Relaxed surfaces of SiCd8Mg27Te36 (P-4m2)

Miller indices refer to the conventional cell with roughly a = 13.7 Å, c = 12.8 Å. A slab's termination, or an adsorbate's site, needn't be the most stable one. Unless it was free, the lattice is the bulk crystal's, which may come from another functional.

A (100) slab (8 Cd, 27 Mg, 1 Si and 36 Te atoms), relaxed in r2SCAN with the first 24 atoms held:
72
Lattice="12.9514 0 0 0 13.7873 0 0 0 25.8704" pbc="T T F"
Te 4.807 0 11.787
Te 11.34 0 11.787
Mg 3.213 2.298 11.787
Mg 9.736 2.298 11.787
Te 4.812 4.593 11.787
Te 11.337 4.599 11.787
Mg 3.222 6.894 11.787
Mg 9.729 6.894 11.787
Te 4.812 9.194 11.787
Te 11.337 9.188 11.787
Mg 3.213 11.49 11.787
Mg 9.736 11.489 11.787
Cd 6.478 0 14.079
Mg 12.949 0 14.083
Te 1.598 2.302 14.078
Te 8.145 2.298 14.088
Mg 0 4.603 14.078
Cd 6.476 4.594 14.086
Te 1.615 6.894 14.081
Te 8.14 6.894 14.087
Mg 0 9.185 14.078
Cd 6.476 9.193 14.086
Te 1.598 11.486 14.078
Te 8.145 11.489 14.088
Te 4.948 0 6.981
Te 11.469 0 7.049
Te 4.945 4.595 6.978
Te 4.945 9.192 6.978
Te 11.468 4.597 7.052
Te 11.468 9.191 7.052
Mg 3.672 2.298 7.721
Mg 10.167 2.298 7.717
Mg 3.672 6.894 7.72
Mg 10.164 6.894 7.719
Mg 3.672 11.49 7.721
Mg 10.167 11.49 7.717
Cd 6.404 0 9.39
Mg 12.911 0 9.419
Cd 6.398 4.595 9.389
Mg 12.91 4.598 9.42
Cd 6.398 9.192 9.389
Mg 12.91 9.19 9.42
Te 1.583 2.299 9.514
Te 8.092 2.299 9.523
Te 1.587 6.894 9.517
Te 8.088 6.894 9.522
Te 1.583 11.488 9.514
Te 8.092 11.489 9.523
Te 4.755 4.589 16.344
Te 4.755 9.198 16.344
Te 4.912 0 16.426
Te 11.339 0 16.367
Mg 9.65 2.227 16.444
Te 11.266 4.559 16.357
Te 11.266 9.228 16.357
Mg 9.65 11.56 16.444
Mg 3.192 2.258 16.45
Mg 3.163 6.894 16.467
Mg 9.685 6.894 16.46
Mg 3.192 11.53 16.45
Cd 6.908 4.535 18.124
Mg 0.433 4.583 18.12
Mg 0.433 9.204 18.12
Cd 6.908 9.252 18.124
Mg 0.469 0 18.167
Te 8.023 2.035 18.705
Te 8.023 11.752 18.705
Si 6.241 0 18.806
Te 1.752 2.304 18.82
Te 1.696 6.894 18.814
Te 8.22 6.894 18.832
Te 1.752 11.484 18.82

A (112) slab (16 Cd, 54 Mg, 2 Si and 72 Te atoms), relaxed in r2SCAN with the first 66 atoms held:
144
Lattice="19.4982 0 0 0 23.4077 0 0 0 26.9638" pbc="T T F"
Te 1.623 1.29 11.232
Te 8.125 1.287 11.225
Te 14.631 1.285 11.216
Te 4.872 13.024 11.277
Te 11.376 13.025 11.271
Te 17.863 13.042 11.281
Mg 9.752 3.53 11.648
Mg 3.25 3.531 11.665
Mg 16.248 3.53 11.663
Mg 6.5 15.26 11.702
Mg 12.999 15.262 11.705
Mg 19.495 15.275 11.711
Te 1.622 5.767 12.09
Te 8.127 5.763 12.093
Te 14.624 5.765 12.092
Te 4.875 17.501 12.14
Te 17.871 17.514 12.146
Te 11.376 17.502 12.155
Cd 3.254 8.038 12.583
Cd 9.749 8.04 12.584
Cd 16.245 8.04 12.587
Mg 6.498 19.744 12.581
Mg 13 19.746 12.585
Mg 0 19.754 12.577
Te 4.867 21.982 13.017
Te 11.373 21.989 13.022
Te 17.876 21.995 13.028
Te 1.635 10.318 13.091
Te 8.122 10.314 13.071
Te 14.626 10.321 13.073
Mg 13.007 0.819 13.449
Mg 0 0.828 13.469
Mg 6.491 0.813 13.453
Mg 9.749 12.549 13.495
Mg 3.258 12.558 13.515
Mg 16.241 12.564 13.511
Te 4.877 3.056 13.891
Te 11.384 3.06 13.873
Te 17.871 3.063 13.893
Te 1.624 14.796 13.942
Te 8.127 14.79 13.936
Te 14.616 14.803 13.947
Cd 0 5.337 14.38
Cd 6.496 5.337 14.377
Cd 13.003 5.339 14.381
Mg 3.251 17.038 14.378
Mg 9.749 17.031 14.386
Mg 16.248 17.041 14.382
Te 1.627 19.283 14.809
Te 8.122 19.27 14.818
Te 14.624 19.284 14.824
Te 4.875 7.612 14.872
Te 11.371 7.61 14.873
Te 17.876 7.614 14.871
Mg 0.003 9.848 15.315
Mg 6.499 9.847 15.301
Mg 12.999 9.846 15.298
Mg 3.25 21.523 15.259
Mg 9.746 21.51 15.253
Mg 16.249 21.525 15.261
Te 8.114 0.335 15.683
Te 1.627 0.352 15.693
Te 14.621 0.353 15.687
Te 4.882 12.092 15.748
Te 11.372 12.087 15.732
Te 17.874 12.09 15.739
Te 4.595 18.597 7.548
Te 17.568 18.66 7.556
Te 12.072 17.863 8.035
Te 11.231 22.759 8.408
Te 4.693 22.994 8.434
Te 17.711 23.148 8.382
Cd 6.462 16.969 8.48
Cd 19.46 17.074 8.505
Mg 6 20.664 8.722
Mg 18.935 20.776 8.685
Mg 12.659 20.488 8.824
Cd 2.318 11.665 9.209
Te 14.051 16.197 9.174
Te 11.191 3.924 9.292
Te 4.655 4.034 9.307
Te 17.688 4.175 9.357
Mg 12.5 1.545 9.496
Mg 6.011 1.706 9.534
Mg 19.054 1.836 9.513
Te 8.3 15.38 9.49
Te 1.8 15.482 9.517
Mg 9.85 17.661 9.882
Mg 3.192 17.878 9.912
Mg 16.11 18.007 9.909
Te 11.152 8.432 10.142
Te 4.629 8.474 10.126
Te 8.192 20.031 10.284
Te 1.59 20.188 10.307
Mg 5.986 6.125 10.418
Mg 12.47 6.06 10.405
Te 17.844 8.805 10.38
Mg 18.976 6.32 10.457
Te 14.761 20.342 10.524
Mg 9.741 22.402 10.743
Mg 3.236 22.468 10.739
Si 0.032 10.931 10.833
Mg 16.374 22.6 10.751
Cd 6 10.536 11.288
Cd 12.487 10.535 11.296
Cd 2.738 2.843 15.668
Cd 15.749 2.841 15.676
Si 9.781 2.447 16.131
Mg 6.625 14.185 16.212
Mg 12.985 14.317 16.225
Mg 19.49 14.383 16.221
Te 5.012 16.443 16.44
Mg 9.226 7.057 16.507
Mg 15.735 7.252 16.546
Te 8.095 4.572 16.584
Mg 2.721 7.318 16.559
Te 11.339 16.597 16.657
Te 17.941 16.754 16.68
Te 1.403 4.945 16.822
Te 14.378 4.903 16.838
Mg 6.361 18.778 17.054
Mg 12.941 18.907 17.052
Mg 0.1 19.124 17.081
Mg 15.76 11.671 17.43
Te 11.549 21.303 17.446
Mg 9.305 11.541 17.451
Mg 2.751 11.833 17.467
Te 18.049 21.405 17.474
Te 7.938 9.202 17.607
Te 14.405 9.343 17.657
Te 1.442 9.453 17.671
Cd 12.067 1.712 17.754
Te 4.301 20.588 17.79
Mg 2.91 16.297 18.14
Mg 15.749 16.12 18.242
Mg 9.186 16.009 18.279
Te 14.443 13.791 18.53
Cd 9.711 19.711 18.459
Cd 16.211 19.816 18.484
Te 7.962 13.637 18.582
Te 1.482 14.026 18.556
Te 2.323 18.922 18.928
Te 7.819 18.124 19.408
Te 14.344 18.188 19.416

A (100) slab (8 Cd, 27 Mg, 1 Si and 36 Te atoms), relaxed in r2SCAN with the first 24 atoms held:
72
Lattice="12.9514 0 0 0 13.7873 0 0 0 25.8765" pbc="T T F"
Te 4.794 0 11.771
Te 11.345 0 11.787
Mg 3.201 2.301 11.778
Mg 9.751 2.306 11.782
Te 4.807 4.592 11.786
Te 11.353 4.603 11.782
Mg 3.216 6.894 11.786
Mg 9.739 6.894 11.786
Te 4.807 9.195 11.786
Te 11.353 9.184 11.782
Mg 3.201 11.486 11.778
Mg 9.751 11.481 11.782
Mg 0 0 14.084
Si 6.476 0 14.084
Te 1.607 2.297 14.084
Te 8.158 2.313 14.084
Mg 0.002 4.597 14.084
Cd 6.474 4.601 14.084
Te 1.611 6.894 14.084
Te 8.144 6.894 14.084
Mg 0.002 9.19 14.084
Cd 6.474 9.186 14.084
Te 1.607 11.49 14.084
Te 8.158 11.475 14.084
Te 4.941 0 6.965
Te 4.948 4.593 6.979
Te 11.454 4.598 7.049
Te 4.948 9.194 6.979
Te 11.454 9.19 7.049
Te 11.454 0 7.054
Mg 3.673 2.296 7.72
Mg 10.157 2.3 7.721
Mg 3.679 6.894 7.716
Mg 10.153 6.894 7.718
Mg 3.673 11.491 7.72
Mg 10.157 11.488 7.721
Cd 6.398 0 9.374
Mg 12.907 0 9.415
Cd 6.396 4.595 9.392
Mg 12.91 4.602 9.408
Cd 6.396 9.192 9.392
Mg 12.91 9.185 9.408
Te 1.577 2.301 9.502
Te 8.087 2.297 9.532
Te 1.592 6.894 9.508
Te 8.086 6.894 9.529
Te 1.577 11.486 9.502
Te 8.087 11.49 9.532
Te 11.307 0 16.344
Te 11.313 4.603 16.348
Te 11.313 9.185 16.348
Te 4.739 0 16.369
Te 4.765 4.593 16.351
Te 4.765 9.195 16.351
Mg 3.143 2.305 16.475
Mg 9.702 2.304 16.459
Mg 3.163 6.894 16.463
Mg 9.691 6.894 16.454
Mg 3.143 11.483 16.475
Mg 9.702 11.483 16.459
Mg 0.434 0 18.149
Cd 6.935 0 18.073
Cd 6.94 4.596 18.082
Cd 6.94 9.192 18.082
Mg 0.429 4.604 18.16
Mg 0.429 9.183 18.16
Te 1.706 2.303 18.841
Te 8.27 2.296 18.839
Te 1.732 6.894 18.835
Te 8.273 6.894 18.843
Te 1.706 11.484 18.841
Te 8.27 11.492 18.839

A (111) slab (16 Cd, 54 Mg, 2 Si and 72 Te atoms), relaxed in r2SCAN with the first 84 atoms held:
144
Lattice="18.9164 0 0 8.8674 16.7092 0 0 0 31.643" pbc="T T F"
Mg 13.918 4.569 11.475
Mg 10.563 10.154 11.48
Mg 26.147 15.725 11.465
Te 16.687 4.35 11.808
Te 13.331 9.925 11.826
Te 9.996 15.489 11.808
Cd 2.267 1.363 12.106
Cd 17.835 6.929 12.109
Cd 14.484 12.507 12.106
Te 5.083 1.164 12.401
Te 20.649 6.73 12.399
Te 17.3 12.297 12.397
Mg 6.177 3.719 12.725
Mg 21.741 9.283 12.738
Mg 18.39 14.852 12.74
Te 8.949 3.487 13.071
Te 5.6 9.065 13.064
Te 21.163 14.621 13.077
Mg 13.404 0.465 13.402
Mg 10.049 6.043 13.402
Mg 6.694 11.622 13.402
Te 16.179 0.247 13.728
Te 12.823 5.817 13.734
Te 9.466 11.39 13.741
Mg 17.275 2.805 14.065
Mg 13.918 8.374 14.08
Mg 10.574 13.943 14.067
Te 20.042 2.57 14.408
Te 16.687 8.143 14.404
Te 13.34 13.711 14.406
Cd 21.177 5.156 14.699
Cd 17.831 10.724 14.699
Cd 14.484 16.291 14.696
Te 5.081 4.964 14.979
Te 20.646 10.518 14.997
Te 17.3 16.095 14.997
Mg 9.538 1.935 15.33
Mg 6.177 7.516 15.325
Mg 21.735 13.071 15.34
Te 12.309 1.706 15.664
Te 8.949 7.277 15.666
Te 24.508 12.846 15.67
Mg 13.401 4.266 15.998
Mg 10.047 9.836 16.001
Mg 25.611 15.402 15.991
Te 16.177 4.041 16.328
Te 12.821 9.609 16.342
Te 9.466 15.17 16.33
Mg 1.696 1.016 16.664
Mg 17.275 6.597 16.661
Mg 13.923 12.166 16.663
Te 4.464 0.776 17.002
Te 20.042 6.362 17.004
Te 16.691 11.936 16.998
Si 5.615 3.377 17.297
Cd 21.183 8.945 17.297
Cd 17.831 14.519 17.297
Te 8.452 3.175 17.592
Te 5.083 8.742 17.59
Te 20.646 14.315 17.596
Mg 12.874 0.158 17.931
Mg 9.538 5.732 17.93
Mg 6.172 11.296 17.933
Te 12.309 5.504 18.264
Te 8.946 11.068 18.266
Te 24.516 16.643 18.252
Mg 16.749 2.49 18.593
Mg 13.404 8.061 18.603
Mg 10.047 13.626 18.596
Te 19.524 2.261 18.928
Te 16.179 7.837 18.924
Te 12.821 13.39 18.93
Mg 20.612 4.821 19.269
Mg 17.279 10.392 19.254
Mg 13.918 15.945 19.264
Te 4.464 4.593 19.615
Te 20.045 10.157 19.597
Te 16.687 15.727 19.597
Cd 8.967 1.596 19.898
Cd 5.617 7.174 19.895
Cd 21.183 12.74 19.895
Te 11.782 1.398 20.188
Te 8.433 6.965 20.186
Te 23.999 12.54 20.19
Te 13.917 9.853 7.673
Te 17.96 12.348 7.757
Mg 15.328 12.046 8.296
Te 21.844 14.747 8.366
Te 6.258 9.19 8.509
Mg 19.174 14.542 8.709
Te 10.323 11.422 8.946
Te 16.888 0.328 9.058
Mg 14.201 0.247 9.346
Mg 7.673 11.353 9.261
Te 13.469 6.351 9.374
Te 1.859 2.751 9.669
Si 14.445 8.576 9.727
Te 13.924 14.038 9.673
Te 17.016 8.437 9.853
Cd 11.115 13.746 10.027
Cd 18.054 2.639 10.108
Mg 18.27 10.925 10.13
Te 17.858 16.373 10.349
Te 5.734 5.082 10.37
Mg 23.798 10.318 10.468
Te 21.116 10.799 10.486
Mg 3.056 4.997 10.697
Mg 6.948 7.57 10.736
Mg 15.141 16.236 10.654
Mg 22.154 13.393 10.766
Te 12.894 1.992 11.035
Te 25.031 13.008 11.008
Te 9.628 7.561 11.149
Mg 10.197 1.95 11.272
Mg 12.927 3.912 20.556
Mg 9.524 9.528 20.634
Mg 24.981 15.159 20.628
Mg 1.556 0.415 20.733
Te 12.329 9.358 20.805
Te 15.638 3.465 20.902
Te 8.878 14.839 20.893
Mg 16.757 6.018 21.21
Mg 5.384 2.664 21.335
Mg 13.322 11.96 21.395
Mg 17.652 14.018 21.44
Te 19.506 5.819 21.528
Te 4.082 0.308 21.635
Cd 14.366 0.382 21.648
Te 16.34 11.556 21.646
Cd 9.306 4.938 21.911
Mg 20.68 8.255 21.88
Cd 5.941 10.487 21.944
Te 20.211 14.01 22.243
Te 7.901 2.6 22.319
Te 4.523 8.167 22.269
Mg 19.392 11.442 22.387
Mg 13.078 7.343 22.529
Mg 9.982 12.891 22.662
Te 11.84 4.967 22.918
Te 8.494 10.598 22.952
Mg 17.032 9.277 23.299
Te 15.571 7.082 23.529
Te 12.431 13.093 23.602
Te 19.582 9.492 24.158

A (211) slab (16 Cd, 54 Mg, 2 Si and 72 Te atoms), relaxed in r2SCAN with the first 54 atoms held:
144
Lattice="18.9164 0 0 1.1816 23.3779 0 0 0 25.3034" pbc="T T F"
Mg 6.694 2.364 10.693
Mg 13.398 10.167 10.692
Mg 1.183 17.956 10.688
Te 3.411 6.558 10.902
Te 10.105 14.347 10.899
Te 16.807 22.142 10.901
Mg 6.18 6.875 11.143
Mg 12.872 14.683 11.144
Mg 19.573 22.474 11.143
Te 15.015 3.356 11.404
Te 2.778 11.146 11.407
Te 9.501 18.935 11.408
Cd 17.831 3.642 11.616
Si 5.615 11.435 11.618
Cd 12.316 19.228 11.62
Te 7.803 0.064 11.85
Te 14.498 7.87 11.865
Te 2.282 15.656 11.856
Mg 10.576 0.394 12.091
Mg 17.273 8.189 12.092
Mg 5.054 15.995 12.098
Te 7.277 4.577 12.309
Te 13.97 12.383 12.31
Te 1.765 20.175 12.301
Mg 10.051 4.911 12.546
Mg 16.746 12.706 12.546
Mg 4.536 20.506 12.543
Te 18.969 1.306 12.757
Te 6.767 9.081 12.762
Te 13.46 16.892 12.758
Mg 2.819 1.643 13.003
Mg 9.535 9.42 13.001
Mg 16.229 17.218 12.986
Te 18.368 5.894 13.259
Te 6.149 13.704 13.275
Te 12.847 21.478 13.266
Cd 2.267 6.185 13.473
Cd 8.97 13.978 13.475
Cd 15.663 21.773 13.47
Te 11.152 2.609 13.709
Te 17.838 10.403 13.715
Te 5.631 18.208 13.714
Mg 13.926 2.936 13.947
Mg 8.406 18.522 13.949
Mg 1.692 10.731 13.953
Te 10.632 7.122 14.168
Te 17.324 14.922 14.165
Te 5.1 22.721 14.165
Mg 13.404 7.454 14.41
Mg 1.182 15.247 14.401
Mg 7.876 23.04 14.393
Te 3.407 3.85 14.615
Te 10.105 11.637 14.611
Te 16.816 19.432 14.594
Te 15.539 1.181 6.889
Te 3.294 9.125 6.948
Te 9.85 18.075 7.304
Te 14.699 5.873 7.47
Te 2.598 13.331 7.458
Te 9.519 20.955 7.566
Cd 2.561 15.91 7.768
Mg 17.898 1.614 7.972
Te 7.603 2 8.125
Mg 5.675 9.326 8.079
Te 2.209 18.557 8.139
Te 14.177 10.753 8.189
Mg 12.391 17.416 8.205
Cd 17.06 6.497 8.446
Te 7.117 7.036 8.541
Te 13.6 15.002 8.455
Te 1.626 22.726 8.54
Cd 11.857 22.004 8.587
Mg 9.954 2.893 8.908
Te 18.811 4.115 8.969
Mg 16.662 10.747 8.95
Te 13.529 19.745 9.023
Te 6.451 11.83 9.127
Mg 4.76 18.52 9.078
Mg 16.155 15.125 9.329
Mg 9.603 7.434 9.399
Mg 4.099 23.112 9.401
Cd 14.74 1.236 9.45
Cd 2.395 9.021 9.474
Te 6.039 16.172 9.491
Te 11.775 0.9 9.62
Te 18.395 8.653 9.617
Cd 8.755 16.782 9.736
Mg 2.466 4.294 9.781
Mg 9.041 11.986 9.94
Mg 16.098 19.803 9.875
Te 11.117 5.22 9.99
Mg 14.001 5.669 10.035
Te 17.846 13.079 10.039
Mg 1.831 13.426 10.041
Te 5.702 20.943 10.022
Mg 8.503 21.247 10.2
Te 17.33 17.431 10.395
Te 3.896 2.058 10.481
Te 10.587 9.778 10.485
Mg 19.583 19.746 14.93
Mg 6.331 4.092 14.968
Mg 13.021 12.026 14.962
Te 9.524 16.257 15.133
Te 14.931 0.623 15.162
Te 2.675 8.418 15.183
Mg 6.821 15.851 15.193
Cd 17.743 0.778 15.318
Mg 18.9 8.092 15.282
Cd 5.618 8.667 15.329
Cd 12.555 16.632 15.459
Te 9.048 20.725 15.506
Te 14.364 5.123 15.59
Te 2.113 12.902 15.607
Mg 11.734 4.627 15.724
Mg 18.379 12.497 15.757
Mg 4.875 13.251 15.911
Mg 11.874 21.072 15.91
Mg 17.092 5.362 15.962
Te 7.067 1.723 16.144
Te 1.444 17.377 16.1
Cd 1.355 3.428 16.23
Te 13.465 9.589 16.152
Cd 8.007 11.342 16.193
Mg 3.606 21.699 16.295
Mg 9.807 1.914 16.447
Mg 8.994 6.192 16.394
Mg 4.113 17.63 16.413
Mg 15.681 14.161 16.485
Te 6.347 6.336 16.648
Te 13.036 14.185 16.693
Te 19.895 21.918 16.665
Mg 16.049 9.823 16.843
Mg 14.874 22.14 16.936
Te 13.094 18.872 16.989
Si 15.667 19.551 17.116
Mg 7.028 20.283 17.114
Te 17.907 3.015 17.238
Te 5.646 10.861 17.205
Te 17.558 7.603 17.512
Te 5.463 15.441 17.456
Te 12.365 23.181 17.559
Te 10.261 4.331 17.882
Te 16.936 12.224 17.95
Te 4.657 19.893 18.081

A (100) slab (16 Cd, 54 Mg, 2 Si and 72 Te atoms), relaxed in r2SCAN:
144
Lattice="13.7873 0 0 0 25.9029 0 0 0 28.1673" pbc="T T F"
Te 6.894 17.639 6.992
Si 0 19.564 7.034
Te 2.291 24.171 6.971
Te 6.894 24.199 6.984
Te 11.496 24.171 6.971
Te 2.002 17.803 7.206
Te 11.785 17.803 7.206
Cd 4.522 18.859 7.73
Cd 9.266 18.859 7.73
Mg 0 25.378 7.714
Mg 4.584 25.361 7.75
Mg 9.204 25.361 7.75
Te 0 8.283 9.308
Te 4.596 8.273 9.306
Te 9.191 8.273 9.306
Mg 6.894 16.015 9.308
Mg 2.252 22.6 9.287
Mg 6.894 22.638 9.304
Mg 11.536 22.6 9.287
Te 0 1.705 9.406
Te 4.593 1.697 9.432
Te 9.194 1.697 9.432
Te 0 14.388 9.4
Te 4.55 14.545 9.352
Te 9.237 14.545 9.352
Mg 2.203 16.033 9.423
Mg 11.584 16.033 9.423
Te 0 20.949 9.428
Te 4.587 21.106 9.47
Te 9.2 21.106 9.47
Mg 2.295 3.025 10.124
Mg 11.492 3.025 10.124
Mg 2.3 9.568 10.094
Mg 6.894 9.568 10.083
Mg 11.487 9.568 10.094
Mg 6.894 3.003 10.165
Te 6.894 17.776 11.649
Te 2.288 24.335 11.58
Te 11.499 24.335 11.58
Te 6.894 24.354 11.607
Cd 0 6.812 11.68
Cd 4.6 6.799 11.677
Cd 9.187 6.799 11.677
Mg 4.586 13.205 11.701
Mg 9.202 13.205 11.701
Te 2.311 17.78 11.724
Te 11.476 17.78 11.724
Mg 0 0.016 11.803
Mg 4.587 0.011 11.826
Mg 9.201 0.011 11.826
Mg 0 13.139 11.782
Cd 0 19.381 11.812
Cd 4.609 19.428 11.796
Cd 9.178 19.428 11.796
Te 2.296 5.068 11.862
Te 6.894 5.058 11.894
Te 11.491 5.068 11.862
Te 2.316 11.524 12.012
Te 11.471 11.524 12.012
Te 6.894 11.561 11.964
Mg 2.303 22.79 13.939
Mg 11.484 22.79 13.939
Te 0 1.74 13.967
Te 4.6 1.735 13.996
Te 9.187 1.735 13.996
Mg 2.304 16.308 14.038
Mg 6.894 16.318 13.985
Mg 11.483 16.308 14.038
Te 0 21.196 14.026
Te 4.608 21.198 14.036
Te 9.18 21.198 14.036
Mg 6.894 22.825 13.977
Mg 2.304 3.357 14.129
Mg 11.483 3.357 14.129
Te 0 8.245 14.141
Te 4.608 8.247 14.132
Te 9.18 8.247 14.132
Mg 6.894 3.366 14.182
Mg 2.303 9.839 14.228
Mg 11.484 9.839 14.228
Mg 6.894 9.873 14.191
Te 0 14.692 14.2
Te 4.6 14.686 14.171
Te 9.187 14.686 14.171
Te 2.316 24.475 16.155
Te 6.894 24.513 16.204
Te 11.471 24.475 16.155
Mg 4.587 12.963 16.341
Mg 9.201 12.963 16.341
Te 2.296 18.019 16.306
Te 6.894 18.009 16.274
Te 11.491 18.019 16.306
Mg 0 0.188 16.385
Te 2.311 4.829 16.444
Te 11.476 4.829 16.444
Cd 0 6.429 16.356
Cd 4.609 6.477 16.371
Cd 9.178 6.477 16.371
Mg 0 12.967 16.364
Mg 4.586 0.253 16.466
Mg 9.202 0.253 16.466
Te 6.894 4.824 16.519
Cd 0 19.764 16.487
Cd 4.6 19.75 16.491
Cd 9.187 19.75 16.491
Te 2.288 11.383 16.588
Te 6.894 11.402 16.56
Te 11.499 11.383 16.588
Mg 2.295 15.976 18.043
Mg 6.894 15.954 18.002
Mg 11.492 15.976 18.043
Mg 2.3 22.519 18.073
Mg 6.894 22.519 18.084
Mg 11.487 22.519 18.073
Mg 2.203 3.082 18.745
Mg 11.584 3.082 18.745
Te 0 7.998 18.739
Te 4.587 8.154 18.697
Te 9.2 8.154 18.697
Te 4.593 14.649 18.736
Te 9.194 14.649 18.736
Te 0 1.437 18.767
Te 4.55 1.594 18.815
Te 9.237 1.594 18.815
Te 0 14.656 18.762
Mg 6.894 3.064 18.859
Mg 2.252 9.648 18.88
Mg 11.536 9.648 18.88
Mg 6.894 9.687 18.863
Te 0 21.235 18.86
Te 4.596 21.224 18.861
Te 9.191 21.224 18.861
Cd 4.522 5.908 20.438
Cd 9.266 5.908 20.438
Mg 4.584 12.409 20.417
Mg 9.204 12.409 20.417
Mg 0 12.426 20.453
Te 2.002 4.852 20.962
Te 11.785 4.852 20.962
Si 0 6.613 21.133
Te 6.894 4.688 21.175
Te 2.291 11.22 21.197
Te 6.894 11.247 21.184
Te 11.496 11.22 21.197
